Relaxed surfaces of MgIrO4 (P21/c)

Miller indices refer to the conventional cell with roughly a = 5.6 Å, b = 4.6 Å, c = 5.5 Å, beta = 112.5°. A slab's termination, or an adsorbate's site, needn't be the most stable one. Unless it was free, the lattice is the bulk crystal's, which may come from another functional.

A (11-1) slab (12 Ir, 12 Mg and 48 O atoms), relaxed in RPBE:
72
Lattice="7.2701 0 0 -2.1972 11.3861 0 0 0 23.6498" pbc="T T F"
O 5.011 2.876 7.143
O 0.277 8.57 7.143
O 5.948 5.488 7.294
O 1.214 11.181 7.294
O 6.076 0.252 8.162
O 2.352 2.409 8.224
O 1.342 5.945 8.162
O 4.888 8.102 8.224
Mg 4.218 1.34 8.415
O 0.03 3.348 8.433
Ir 5.474 4.116 8.399
O 3.652 4.962 8.426
Mg -0.515 7.033 8.415
O 2.566 9.041 8.433
Ir 0.741 9.809 8.399
O -1.081 10.655 8.426
Mg 0.58 1.303 8.571
Ir 1.843 4.181 8.646
Mg 3.116 6.996 8.571
Ir 4.38 9.874 8.646
O 4.908 2.887 9.749
O 0.174 8.58 9.749
O 6.047 5.522 9.849
O 1.314 11.215 9.849
O 1.746 4.262 10.489
O 4.282 9.955 10.489
O 0.396 1.276 10.571
O 2.932 6.969 10.571
O 2.915 1.706 11.721
O 5.451 7.399 11.721
O 5.307 0.682 11.834
Mg 1.104 2.747 11.825
Mg 4.739 2.747 11.825
O 4.172 4.812 11.816
Ir 2.372 5.594 11.825
Ir 6.007 5.594 11.825
O 0.573 6.375 11.834
Mg 0.005 8.44 11.825
Mg 3.641 8.44 11.825
O -0.562 10.506 11.816
Ir 1.274 11.287 11.825
Ir 4.909 11.287 11.825
O -0.707 3.788 11.929
O 1.83 9.481 11.929
O 1.813 4.218 13.078
O 4.349 9.911 13.078
O 0.462 1.232 13.16
O 2.999 6.925 13.161
O 5.967 5.665 13.801
O 1.234 11.358 13.801
O 4.57 2.608 13.901
O -0.163 8.301 13.901
Ir 0.365 1.313 15.003
Ir 2.901 7.006 15.003
Mg 1.628 4.192 15.079
Mg 4.165 9.885 15.079
O 5.826 0.532 15.224
O 2.178 2.146 15.217
Mg 5.26 4.154 15.235
O 1.092 6.225 15.224
O 4.715 7.839 15.217
Mg 0.526 9.847 15.235
Ir 4.004 1.379 15.251
Ir -0.73 7.072 15.251
O -0.143 3.086 15.426
O 2.393 8.779 15.426
O 3.402 5.242 15.488
O -1.331 10.935 15.488
O 3.531 0.006 16.356
O 6.067 5.699 16.356
O 4.468 2.618 16.507
O -0.266 8.311 16.507

A (11-1) slab with O added as an adsorbate (12 Ir, 12 Mg and 49 O atoms, net moment 0.5 μB), relaxed in RPBE with the first 44 atoms held:
73
Lattice="7.2701 0 0 -2.1972 11.3861 0 0 0 23.6498" pbc="T T F"
O 5.011 2.876 5.893
O 0.277 8.57 5.893
O 5.948 5.488 6.044
O 1.214 11.181 6.044
O 6.076 0.252 6.912
O 1.342 5.945 6.912
O 2.352 2.409 6.974
O 4.888 8.102 6.974
Ir 5.474 4.116 7.149
Ir 0.741 9.809 7.149
Mg 4.218 1.34 7.165
O 0.03 3.348 7.183
O 3.652 4.962 7.176
Mg -0.515 7.033 7.165
O 2.566 9.041 7.183
O -1.081 10.655 7.176
Mg 0.58 1.303 7.321
Mg 3.116 6.996 7.321
Ir 1.843 4.181 7.396
Ir 4.38 9.874 7.396
O 4.908 2.887 8.499
O 0.174 8.58 8.499
O 6.047 5.522 8.599
O 1.314 11.215 8.599
O 1.746 4.262 9.239
O 4.282 9.955 9.239
O 0.396 1.276 9.321
O 2.932 6.969 9.321
O 2.915 1.706 10.471
O 5.451 7.399 10.471
O 5.307 0.682 10.584
Mg 1.104 2.747 10.575
Mg 4.739 2.747 10.575
O 4.172 4.812 10.566
Ir 2.372 5.594 10.575
Ir 6.007 5.594 10.575
O 0.573 6.375 10.584
Mg 0.005 8.44 10.575
Mg 3.641 8.44 10.575
O -0.562 10.506 10.566
Ir 1.274 11.287 10.575
Ir 4.909 11.287 10.575
O -0.707 3.788 10.679
O 1.83 9.481 10.679
O 1.835 4.219 11.799
O 4.334 9.897 11.783
O 2.99 6.922 11.908
O 0.337 1.194 11.987
O 5.956 5.67 12.535
O 1.263 11.347 12.539
O 4.497 2.559 12.624
O -0.161 8.215 12.636
Mg 1.611 4.153 13.766
Ir 2.902 6.973 13.756
Mg 4.182 9.844 13.769
O -0.153 3.131 13.85
Mg 5.292 4.114 13.888
Mg 0.51 9.821 13.929
O 5.826 0.466 13.983
Ir 4.014 1.334 13.993
O 2.158 2.12 13.957
O 1.101 6.196 13.996
Ir -0.725 7.041 14.013
O 4.712 7.805 13.977
O -1.304 10.794 13.991
Ir 0.366 1.277 14.093
O 2.383 8.758 14.132
O 3.414 5.194 14.178
O 6.067 5.647 15.071
O 1.257 11.38 15.085
O 4.543 2.561 15.222
O -0.265 8.279 15.256
O 0.328 1.317 15.826

A (11-1) slab with O2H added as an adsorbate (1 H, 12 Ir, 12 Mg and 50 O atoms, net moment 0.7 μB), relaxed in RPBE with the first 44 atoms held:
75
Lattice="7.2701 0 0 -2.1972 11.3861 0 0 0 23.6498" pbc="T T F"
O 5.011 2.876 5.893
O 0.277 8.57 5.893
O 5.948 5.488 6.044
O 1.214 11.181 6.044
O 6.076 0.252 6.912
O 1.342 5.945 6.912
O 2.352 2.409 6.974
O 4.888 8.102 6.974
Ir 5.474 4.116 7.149
Ir 0.741 9.809 7.149
Mg 4.218 1.34 7.165
O 0.03 3.348 7.183
O 3.652 4.962 7.176
Mg -0.515 7.033 7.165
O 2.566 9.041 7.183
O -1.081 10.655 7.176
Mg 0.58 1.303 7.321
Mg 3.116 6.996 7.321
Ir 1.843 4.181 7.396
Ir 4.38 9.874 7.396
O 4.908 2.887 8.499
O 0.174 8.58 8.499
O 6.047 5.522 8.599
O 1.314 11.215 8.599
O 1.746 4.262 9.239
O 4.282 9.955 9.239
O 0.396 1.276 9.321
O 2.932 6.969 9.321
O 2.915 1.706 10.471
O 5.451 7.399 10.471
O 5.307 0.682 10.584
Mg 1.104 2.747 10.575
Mg 4.739 2.747 10.575
O 4.172 4.812 10.566
Ir 2.372 5.594 10.575
Ir 6.007 5.594 10.575
O 0.573 6.375 10.584
Mg 0.005 8.44 10.575
Mg 3.641 8.44 10.575
O -0.562 10.506 10.566
Ir 1.274 11.287 10.575
Ir 4.909 11.287 10.575
O -0.707 3.788 10.679
O 1.83 9.481 10.679
O 1.805 4.209 11.8
O 4.372 9.905 11.802
O 0.456 1.229 11.909
O 2.939 6.937 11.955
O 5.975 5.659 12.545
O 1.221 11.363 12.538
O 4.575 2.53 12.637
O -0.225 8.254 12.643
Ir 0.367 1.284 13.755
Mg 1.65 4.141 13.785
Mg 4.136 9.863 13.765
Mg 5.264 4.117 13.934
Ir 2.883 6.963 13.929
O 2.36 8.813 13.866
Mg 0.531 9.82 13.919
O 5.833 0.507 13.991
Ir 4.01 1.352 14.013
O 2.179 2.114 13.981
O 3.451 5.133 13.989
O 1.074 6.149 13.966
Ir -0.711 7.024 14.008
O -0.143 3.069 14.143
O 4.717 7.837 14.095
O -1.33 10.891 14.196
O 6.009 5.672 15.097
O 1.337 11.35 15.08
O -0.189 8.259 15.244
O 4.47 2.592 15.256
O 2.772 7.032 15.871
H 4.398 7.991 15.895
O 3.653 7.888 16.555

A (11-1) slab with OH added as an adsorbate (1 H, 12 Ir, 12 Mg and 49 O atoms, net moment 0.7 μB), relaxed in RPBE with the first 46 atoms held:
74
Lattice="7.2701 0 0 -2.1972 11.3861 0 0 0 23.6498" pbc="T T F"
O 5.011 2.876 5.893
O 0.277 8.57 5.893
O 5.948 5.488 6.044
O 1.214 11.181 6.044
O 6.076 0.252 6.912
O 1.342 5.945 6.912
O 2.352 2.409 6.974
O 4.888 8.102 6.974
Ir 5.474 4.116 7.149
Ir 0.741 9.809 7.149
Mg 4.218 1.34 7.165
O 0.03 3.348 7.183
O 3.652 4.962 7.176
Mg -0.515 7.033 7.165
O 2.566 9.041 7.183
O -1.081 10.655 7.176
Mg 0.58 1.303 7.321
Mg 3.116 6.996 7.321
Ir 1.843 4.181 7.396
Ir 4.38 9.874 7.396
O 4.908 2.887 8.499
O 0.174 8.58 8.499
O 6.047 5.522 8.599
O 1.314 11.215 8.599
O 1.746 4.262 9.239
O 4.282 9.955 9.239
O 0.396 1.276 9.321
O 2.932 6.969 9.321
O 2.915 1.706 10.471
O 5.451 7.399 10.471
O 5.307 0.682 10.584
Mg 1.104 2.747 10.575
Mg 4.739 2.747 10.575
O 4.172 4.812 10.566
Ir 2.372 5.594 10.575
Ir 6.007 5.594 10.575
O 0.573 6.375 10.584
Mg 0.005 8.44 10.575
Mg 3.641 8.44 10.575
O -0.562 10.506 10.566
Ir 1.274 11.287 10.575
Ir 4.909 11.287 10.575
O -0.707 3.788 10.679
O 1.83 9.481 10.679
O 1.813 4.218 11.828
O 4.349 9.911 11.828
O 0.391 1.231 11.943
O 2.989 6.926 11.91
O 5.952 5.678 12.537
O 1.25 11.35 12.545
O 4.527 2.567 12.64
O -0.158 8.238 12.64
O -0.196 3.11 13.83
Mg 1.598 4.167 13.8
Ir 2.895 6.986 13.755
Mg 4.167 9.853 13.801
Ir 0.356 1.287 13.935
Mg 5.254 4.142 13.907
Mg 0.528 9.819 13.936
O 5.81 0.482 14.039
Ir 3.993 1.361 14.014
O 2.18 2.137 13.98
O 1.092 6.209 14.003
Ir -0.732 7.055 14.013
O 4.708 7.819 13.979
O -1.291 10.857 14
O 3.394 5.21 14.202
O 2.387 8.769 14.156
O 6.066 5.661 15.079
O 1.263 11.382 15.097
O 4.529 2.592 15.243
O -0.279 8.301 15.255
O 0.396 1.443 15.875
H 6.826 1.095 16.232

A (11-1) slab with O added as an adsorbate (12 Ir, 12 Mg and 49 O atoms, net moment 0.3 μB), relaxed in r2SCAN with the first 44 atoms held:
73
Lattice="7.1388 0 0 -2.1419 11.1623 0 0 0 23.4525" pbc="T T F"
O 4.978 2.786 5.879
O 0.338 8.367 5.879
O 5.906 5.367 6.015
O 1.266 10.948 6.015
O 6.018 0.23 6.872
O 2.379 2.336 6.915
O 1.378 5.811 6.873
O 4.877 7.918 6.915
Ir 5.441 4.011 7.111
Ir 0.8 9.593 7.111
Mg 4.195 1.291 7.151
O 0.098 3.245 7.153
O 3.648 4.853 7.155
Mg -0.445 6.872 7.151
O 2.596 8.826 7.154
O -0.992 10.434 7.155
Mg 0.634 1.258 7.258
Mg 3.133 6.839 7.258
Ir 1.873 4.076 7.371
Ir 4.371 9.657 7.371
O 4.873 2.798 8.453
O 6.005 5.401 8.523
O 0.233 8.38 8.453
O 1.365 10.982 8.523
O 0.457 1.228 9.231
O 1.774 4.139 9.178
O 2.955 6.809 9.231
O 4.273 9.721 9.178
O 2.927 1.674 10.37
O 5.426 7.255 10.37
O 5.276 0.657 10.483
Mg 1.16 2.677 10.476
Mg 4.729 2.677 10.476
O 4.182 4.696 10.469
Ir 2.409 5.467 10.476
Ir 5.978 5.467 10.476
O 0.636 6.238 10.483
Mg 0.089 8.258 10.476
Mg 3.658 8.258 10.476
O -0.458 10.277 10.47
Ir 1.338 11.048 10.476
Ir 4.908 11.048 10.476
O -0.608 3.679 10.582
O 1.891 9.26 10.582
O 1.87 4.125 11.664
O 4.381 9.703 11.689
O 0.529 1.216 11.772
O 2.915 6.737 11.846
O 5.977 5.522 12.421
O 1.298 11.126 12.418
O 4.585 2.437 12.483
O -0.145 8.066 12.474
Ir 0.444 1.24 13.588
Mg 1.682 4.049 13.634
Mg 4.166 9.633 13.625
Mg 5.247 4.033 13.721
O 2.417 8.636 13.679
Mg 0.635 9.604 13.693
O 5.818 0.467 13.844
O 2.214 2.072 13.82
O 3.456 4.967 13.78
O 1.155 6.006 13.817
Ir -0.619 6.881 13.844
O 4.701 7.665 13.805
Ir 4.021 1.31 13.862
Ir 2.939 6.813 13.924
O -0.079 3.007 13.965
O -1.189 10.637 13.991
O 5.941 5.559 14.908
O 1.409 11.088 14.893
O -0.074 8.085 15.043
O 4.47 2.543 15.069
O 2.912 6.827 15.633

A (111) slab (20 Ir, 20 Mg and 80 O atoms), relaxed in r2SCAN:
120
Lattice="7.1388 0 0 2.6773 14.2675 0 0 0 27.7484" pbc="T T F"
O 4.903 0.177 7.287
O 6.242 7.311 7.287
O 4.369 2.824 7.984
O 5.708 9.958 7.984
O 2.514 0.664 8.086
O 1.556 6.413 8.107
O 3.853 7.798 8.085
O 2.894 13.547 8.107
Ir 4.337 1.127 8.654
Ir 5.676 8.26 8.654
Ir 0.797 0.846 8.835
Ir 2.136 7.98 8.835
Mg 1.422 4.564 8.942
Mg 2.761 11.697 8.942
Mg 4.842 4.482 9.002
Mg 6.181 11.616 9.002
O 1.254 2.662 9.284
O 2.593 9.796 9.285
O 6.127 1.345 9.412
O 7.466 8.479 9.412
O 5.741 6.261 9.525
O 7.079 13.394 9.525
O 3.158 4.973 9.686
O 4.497 12.107 9.686
O 3.777 1.65 10.361
O 5.116 8.784 10.361
O 1.199 0.38 10.625
O 2.538 7.514 10.624
O 5.694 3.98 10.677
O 8.006 5.29 10.684
O 7.032 11.114 10.677
O 9.345 12.424 10.685
Mg 5.587 2.083 11.315
Mg 2.017 2.164 11.271
Ir 6.217 5.687 11.321
Mg 6.926 9.216 11.316
Mg 3.355 9.298 11.271
Ir 7.555 12.821 11.321
Ir 2.652 5.682 11.378
Ir 3.99 12.816 11.378
O 5.469 0.189 11.984
O 4.444 6.08 11.995
O 6.808 7.322 11.984
O 5.783 13.214 11.995
O 2.758 3.899 12.098
O 4.097 11.033 12.098
O 7.403 2.522 12.251
O 8.742 9.656 12.251
O 2.112 6.406 13.006
O 3.45 13.54 13.006
O 6.737 5.033 13.093
O 8.075 12.167 13.093
O 2.683 1.606 13.197
O 5.043 2.841 13.201
O 4.021 8.74 13.197
O 6.382 9.975 13.201
Ir 3.257 3.25 13.874
Ir 6.826 3.25 13.874
Mg 3.926 6.817 13.874
Mg 7.495 6.817 13.874
Ir 4.595 10.384 13.874
Ir 8.165 10.384 13.874
Mg 5.264 13.951 13.874
Mg 8.834 13.951 13.874
O 1.47 3.66 14.547
O 2.809 10.794 14.547
O 3.831 4.895 14.551
O 5.169 12.028 14.552
O 4.401 0.095 14.743
O 6.915 1.468 14.656
O 5.74 7.228 14.742
O 8.254 8.602 14.655
O 6.249 3.979 15.498
O 7.588 11.112 15.498
O 3.755 2.602 15.65
O 5.094 9.736 15.65
O 2.069 0.421 15.753
O 8.183 6.312 15.764
O 3.408 7.555 15.753
O 9.521 13.446 15.764
Ir 0.297 0.814 16.428
Ir 3.862 0.819 16.371
Mg 0.926 4.418 16.433
Ir 1.636 7.948 16.428
Ir 5.2 7.952 16.371
Mg 2.265 11.552 16.433
Mg 4.497 4.337 16.477
Mg 5.835 11.47 16.478
O 5.646 1.211 17.064
O 0.819 2.521 17.072
O 5.314 6.121 17.124
O 6.985 8.345 17.064
O 2.158 9.655 17.071
O 6.652 13.255 17.124
O 2.736 4.851 17.388
O 4.075 11.984 17.388
O 3.355 1.528 18.063
O 4.694 8.662 18.063
O 0.773 0.24 18.223
O 2.111 7.374 18.223
O 7.525 5.156 18.337
O 8.864 12.29 18.337
O 5.259 3.839 18.464
O 6.597 10.973 18.463
Mg 1.671 2.019 18.747
Mg 3.01 9.153 18.747
Mg 5.091 1.937 18.807
Mg 6.43 9.071 18.807
Ir 5.716 5.654 18.913
Ir 7.055 12.788 18.913
Ir 2.176 5.374 19.095
Ir 3.515 12.508 19.095
O 4.957 0.087 19.641
O 6.296 7.221 19.641
O 3.999 5.837 19.663
O 5.338 12.971 19.663
O 2.144 3.676 19.765
O 3.483 10.81 19.764
O 1.61 6.324 20.462
O 2.949 13.458 20.462

A (001) slab (12 Ir, 12 Mg and 48 O atoms), relaxed in r2SCAN:
72
Lattice="4.6197 0 0 0 11.1966 0 0 0 28.5138" pbc="T T F"
O 1.319 4.875 7.169
O 1.319 10.473 7.169
O 0.832 1.867 7.319
O 0.832 7.466 7.319
Mg 2.213 3.247 8.035
Mg 2.213 8.846 8.035
Ir 0.154 0.354 8.054
Ir 0.154 5.952 8.054
O 3.752 4.425 8.563
O 3.752 10.023 8.563
O 3.286 1.508 8.775
O 3.286 7.106 8.775
O 0.925 0.252 9.76
O 0.925 5.85 9.761
O 1.434 2.941 9.854
O 1.434 8.539 9.854
Ir 2.341 1.425 10.491
Mg 4.569 4.162 10.477
Ir 2.341 7.024 10.491
Mg 4.569 9.76 10.477
O 3.163 5.47 11.114
O 3.163 11.068 11.114
O 3.674 2.547 11.305
O 3.674 8.146 11.305
O 1.375 1.334 12.197
O 1.375 6.932 12.197
O 0.849 4.001 12.362
O 0.849 9.599 12.362
Ir 0.016 2.462 13.009
Mg 2.309 5.266 13
Ir 0.015 8.06 13.009
Mg 2.309 10.864 13
O 3.778 0.923 13.632
O 3.778 6.521 13.632
O 3.269 3.601 13.812
O 3.269 9.199 13.812
O 0.96 2.379 14.702
O 0.96 7.978 14.702
O 1.468 5.057 14.882
O 1.468 10.656 14.882
Mg 4.619 0.714 15.514
Ir 2.325 3.518 15.505
Mg 4.619 6.312 15.514
Ir 2.325 9.117 15.505
O 3.159 1.979 16.151
O 3.159 7.577 16.151
O 3.685 4.646 16.317
O 3.685 10.245 16.317
O 1.365 3.433 17.209
O 1.365 9.031 17.209
O 0.853 0.51 17.4
O 0.853 6.109 17.4
Mg 2.26 1.818 18.037
Ir 0.031 4.555 18.023
Mg 2.26 7.416 18.037
Ir 0.031 10.153 18.023
O 3.744 3.039 18.66
O 3.744 8.637 18.66
O 3.235 0.13 18.753
O 3.235 5.728 18.753
O 0.976 4.472 19.739
O 0.976 10.07 19.739
O 1.442 1.555 19.951
O 1.442 7.153 19.951
Ir 2.464 0.028 20.46
Mg 4.523 2.732 20.478
Ir 2.463 5.626 20.46
Mg 4.523 8.331 20.478
O 3.142 4.113 21.195
O 3.142 9.711 21.195
O 3.629 1.105 21.345
O 3.629 6.704 21.345

A (21-1) slab (20 Ir, 20 Mg and 80 O atoms), relaxed in r2SCAN with the first 44 atoms held:
120
Lattice="7.1388 0 0 -0.9821 15.296 0 0 0 27.1635" pbc="T T F"
O 0.046 4.442 11.588
O -0.445 12.09 11.588
O 5.929 6.894 11.817
O 5.438 14.542 11.817
O 3.455 0.704 11.915
O 2.964 8.352 11.915
O 2.39 3.522 11.983
O 1.899 11.17 11.983
Mg 0.58 2.599 12.393
Mg 4.149 2.599 12.393
Mg 0.089 10.247 12.393
Mg 3.658 10.247 12.393
O 5.908 1.675 12.803
O 5.417 9.323 12.803
O 4.843 4.493 12.871
O 4.352 12.141 12.871
O 1.879 5.952 12.969
O 1.388 13.6 12.969
O 1.114 0.755 13.198
O 0.623 8.403 13.198
Ir 2.9 0.074 13.582
Ir 6.47 0.074 13.582
Ir 2.409 7.722 13.582
Ir 5.978 7.722 13.582
O 4.196 7.041 13.965
O 3.704 14.689 13.965
O 3.43 1.844 14.194
O 2.939 9.492 14.194
O 0.466 3.303 14.292
O -0.025 10.951 14.292
O 6.539 6.121 14.361
O 6.048 13.769 14.361
Mg 1.16 5.197 14.77
Mg 4.729 5.197 14.77
Mg 0.669 12.845 14.77
Mg 4.238 12.845 14.77
O 2.919 4.273 15.18
O 1.854 7.091 15.249
O 2.428 11.921 15.18
O 1.363 14.739 15.249
O 6.519 0.902 15.346
O 6.028 8.55 15.346
O 5.263 3.354 15.575
O 4.772 11.002 15.575
O 2.255 3.119 7.41
O 1.764 10.767 7.41
O 5.003 4.025 7.878
O 4.512 11.673 7.878
O 6.927 2.597 8.045
O 6.436 10.245 8.045
O 1.37 0.427 8.141
O 0.879 8.075 8.141
Mg -0.2 4.54 8.329
Mg -0.691 12.188 8.329
Ir 1.552 2.096 8.701
Ir 1.061 9.744 8.701
Mg 3.375 4.465 8.76
Mg 2.884 12.113 8.76
Ir 5.201 2.382 8.913
Ir 4.71 10.03 8.913
O 5.465 0.563 9.279
O 4.973 8.211 9.278
O 3.32 1.796 9.398
O 1.545 4.279 9.367
O 2.829 9.444 9.398
O 1.054 11.927 9.367
O 6.076 5.741 9.521
O 5.585 13.389 9.521
Mg -0.415 7.571 10.021
Mg -0.906 15.219 10.021
Mg 3.21 7.628 10.152
Mg 2.719 15.275 10.152
O 0.782 1.842 10.376
O 1.358 6.737 10.383
O 0.291 9.49 10.376
O 0.867 14.385 10.383
O 4.867 3.347 10.538
O 3.633 5.664 10.478
O 4.376 10.995 10.538
O 3.142 13.312 10.478
Ir 1.806 5.112 11.194
Ir 5.454 5.114 11.209
Ir 1.315 12.76 11.194
Ir 4.963 12.762 11.209
Ir -0.101 2.651 15.976
Ir 3.48 2.711 15.999
Ir -0.592 10.299 15.976
Ir 2.989 10.359 15.999
O 1.701 1.99 16.377
O 1.21 9.638 16.377
O 4.544 5.916 16.643
O 4.053 13.564 16.643
O 0.524 4.419 16.675
O 0.033 12.067 16.675
O 4.032 1.105 16.796
O 3.541 8.753 16.796
Mg 2.272 0.164 17.07
Mg 1.781 7.812 17.07
Mg 5.746 0.153 17.179
Mg 5.255 7.801 17.179
O 6.529 2.025 17.604
O 3.51 3.628 17.625
O 6.038 9.673 17.604
O 3.019 11.276 17.624
O -0.031 7.062 17.785
O -0.522 14.71 17.785
O 2.24 6.111 17.986
O 1.749 13.759 17.986
Ir 0.418 5.356 18.289
Ir -0.073 13.004 18.289
Ir 4.046 5.342 18.387
Ir 3.555 12.99 18.387
O 5.797 4.603 18.529
O 5.306 12.251 18.529
O 4.567 6.979 18.929
O 4.076 14.627 18.929
O 3.474 4.75 19.915
O 0.84 5.012 19.903
O 2.983 12.398 19.915
O 0.349 12.66 19.903

A (010) slab (12 Ir, 12 Mg and 48 O atoms), relaxed in r2SCAN:
72
Lattice="5.4425 0 0 1.1118 10.3251 0 0 0 27.8054" pbc="T T F"
O 1.966 3.792 6.96
O 5.243 8.955 6.96
O 5.484 1.839 7.247
O 3.319 7.002 7.247
Ir 1.478 2.563 8.145
Ir 4.755 7.725 8.145
Mg 3.226 5.159 8.159
Mg 6.503 10.321 8.159
O 1.836 0.82 8.659
O 5.113 5.983 8.659
O 3.195 3.296 8.973
O 1.029 8.458 8.973
O 0.535 3.298 9.537
O 3.812 8.461 9.537
O 4.416 0.924 9.619
O 2.251 6.087 9.619
Ir 4.29 2.628 10.421
Ir 2.124 7.79 10.421
Mg 2.744 0.074 10.459
Mg 0.578 5.237 10.459
O 4.306 4.344 11.161
O 2.14 9.507 11.161
O 2.718 1.913 11.312
O 5.995 7.076 11.312
O 5.457 1.937 11.854
O 1.587 4.311 11.922
O 3.292 7.099 11.855
O 4.864 9.474 11.922
Mg 5.418 0.055 12.728
Mg 3.253 5.217 12.728
Ir 1.595 2.632 12.755
Ir 4.872 7.795 12.756
O 1.648 0.954 13.567
O 3.183 3.349 13.644
O 4.925 6.117 13.567
O 1.017 8.512 13.644
O 4.369 0.954 14.239
O 0.461 3.349 14.161
O 2.203 6.117 14.239
O 3.739 8.512 14.162
Ir 4.316 2.632 15.05
Ir 2.151 7.795 15.05
Mg 2.697 0.055 15.078
Mg 5.974 5.217 15.078
O 4.308 4.311 15.883
O 2.143 9.473 15.883
O 2.736 1.937 15.951
O 6.013 7.099 15.951
O 5.439 1.913 16.493
O 3.274 7.076 16.493
O 1.585 4.344 16.645
O 4.862 9.507 16.645
Mg 0.022 0.074 17.346
Mg 3.299 5.237 17.346
Ir 1.568 2.628 17.384
Ir 4.845 7.79 17.384
O 1.695 0.924 18.186
O 4.972 6.087 18.186
O 3.256 3.298 18.268
O 1.091 8.461 18.268
O 0.473 3.296 18.833
O 3.751 8.458 18.833
O 4.557 0.82 19.147
O 2.392 5.982 19.147
Mg 5.947 5.159 19.646
Mg 3.782 10.321 19.646
Ir 4.199 2.563 19.661
Ir 2.034 7.725 19.661
O 2.763 1.839 20.559
O 6.04 7.002 20.559
O 4.687 3.792 20.846
O 2.522 8.954 20.846

A (011) slab (16 Ir, 16 Mg and 64 O atoms), relaxed in r2SCAN with the first 36 atoms held:
96
Lattice="7.1388 0 0 -3.3017 10.6987 0 0 0 27.4372" pbc="T T F"
O 4.889 4.292 11.347
O 3.238 9.641 11.347
O 2.545 5.064 11.984
O 0.894 10.414 11.984
O 2.964 2.139 12.21
O 1.313 7.488 12.21
Ir 2.409 0.368 12.413
Ir 5.978 0.368 12.413
Ir 0.758 5.718 12.413
Ir 4.328 5.718 12.413
O 0.203 3.947 12.617
O -1.448 9.296 12.617
O 0.623 1.021 12.843
O -1.028 6.371 12.843
O 5.417 1.794 13.479
O 3.767 7.144 13.479
O 4.377 4.528 13.958
O 2.727 9.878 13.958
Mg 0.089 2.582 14.113
Mg 3.658 2.582 14.113
Mg -1.562 7.931 14.113
Mg 2.007 7.931 14.113
O 2.939 0.635 14.267
O 1.288 5.984 14.267
O 1.899 3.369 14.746
O 0.248 8.718 14.746
O -0.445 4.142 15.383
O -2.096 9.491 15.383
O -0.025 1.216 15.609
O -1.676 6.565 15.609
Ir 1.338 4.795 15.812
Ir 4.908 4.795 15.812
Ir -0.313 10.144 15.812
Ir 3.257 10.144 15.812
O 4.352 3.024 16.016
O 2.701 8.374 16.016
O 4.949 0.856 7.226
O 3.299 6.206 7.226
O 1.899 2.563 7.479
O 0.248 7.913 7.479
Mg -1.073 4.482 7.692
Mg 2.29 4.458 7.674
Mg -2.724 9.831 7.692
Mg 0.639 9.808 7.674
O 0.618 5.297 7.756
O -1.033 10.646 7.756
O 0.05 0.756 8.524
O -1.601 6.106 8.524
O 5.883 3.053 8.828
O 4.232 8.402 8.828
Ir 1.835 1.441 8.949
Ir 0.184 6.79 8.949
Ir 5.368 1.241 8.992
Ir 3.717 6.591 8.992
O 3.28 4.777 9.3
O 1.629 10.126 9.3
O 3.616 1.905 9.476
O 1.965 7.254 9.476
O 1.282 2.806 10.09
O -0.369 8.155 10.09
O 1.864 0.158 10.543
O 0.213 5.508 10.543
Mg -0.503 3.5 10.731
Mg -2.154 8.849 10.731
Mg 3.108 3.482 10.775
Mg 1.457 8.832 10.775
O 5.926 1.536 10.866
O 4.275 6.885 10.866
O 4.786 0.093 16.299
O 3.135 5.442 16.298
O 2.509 0.843 16.988
O 0.858 6.192 16.988
Mg 0.739 1.632 17.399
O 1.514 3.479 17.362
Mg -0.912 6.982 17.399
O -0.137 8.828 17.362
Mg 4.317 1.664 17.559
Mg 2.666 7.014 17.559
O 5.439 5.161 17.748
O 3.788 10.511 17.748
O 6.189 2.357 18.384
O 4.538 7.707 18.384
O 3.824 3.227 18.714
O 2.173 8.576 18.714
Ir 5.628 3.934 19.14
Ir 2.015 4.034 19.086
Ir 3.977 9.283 19.14
Ir 0.364 9.384 19.086
O 4.407 0.261 19.315
O 0.238 4.746 19.321
O 2.756 5.611 19.315
O -1.413 10.095 19.321
O 1.77 2.843 20.308
O 0.119 8.192 20.307
O 5.232 4.042 20.79
O 3.581 9.391 20.79
